Computed properties of Sr2Al4Te5Se3 (P1)

Sr2Al4Te5Se3 was derived from SrAl2Te4 (P4/nbm; itself a constructed crystal) by replacing 37.5% of the Te by Se in an ordered pattern.

Structure relaxed by PBEsol in our DFT code. Also run on that structure: the hybrid HSE06 (our DFT code). Relaxed separately: r2SCAN (our DFT code).

Computing times, on virtual CPUs of a shared AMD EPYC server
Method | k-points | One run
PBEsol (our DFT code) | 4×4×4 | 1.9 min on 1 CPU
r2SCAN (our DFT code) | 4×4×4 | 98 s on 2 CPUs
mTASK (VASP) | 4×4×4 | not given
HSE06 (our DFT code) | 2×2×2 | 75 s on 1 CPU
LC-ωPBE (our DFT code) | 2×2×2 | 2.6 min on 1 CPU
One run is the wall time to compute the 14-atom cell from scratch, at fixed geometry with those k-points, plus any analysis of its bands, orbitals and charges, which differs between methods.

Spin-orbit coupling is left out of the properties listed below, though the crystal holds Te.

The crystal is triclinic (P1). Its primitive cell in extended XYZ format, in Å:
14
Lattice="0.0086 -5.6708 5.6387 -0.0046 5.7129 5.6805 -6.4632 0.0074 -0.0023" pbc="T T T"
Al -0.012 2.862 8.481
Al -6.44 -2.767 8.447
Al -3.173 2.894 8.394
Al -3.24 -2.7 8.373
Sr -0.104 5.651 5.65
Sr -0.044 0.006 5.736
Se -1.56 -0.937 8.454
Se -1.543 2.837 6.609
Se -4.895 -2.737 6.597
Te -4.803 0.84 8.497
Te -4.807 2.895 4.857
Te -1.649 0.87 2.822
Te -4.838 -0.793 2.794
Te -1.647 -2.849 4.849

Property | Method and value
Band gap (eV) | PBEsol gives 1.79, HSE06 gives 2.61, r2SCAN gives 2.43
Formation energy (eV/atom) | PBEsol gives −0.968, r2SCAN gives −1.173
Volume per atom (Å³) | PBEsol gives 29.74, r2SCAN gives 31.41
Mean static permittivity | PBEsol gives 11.4

In PBEsol the gap is indirect; the valence edge is mainly Te p and Se p. LC-ωPBE typically makes a semiconductor's gap 4.5 eV too wide. The hybrid LC-ωPBE in our DFT code disagrees on the band gap, giving 7.10 eV. mTASK in the program VASP disagrees on the band gap, giving 3.42 eV.

At 0 K, PBEsol finds no imaginary vibration at the zone centre. Its PBEsol energy of mixing from SrAl2Te4 and SrAl2Se4 in the P4/nbm structure is +17 meV/atom.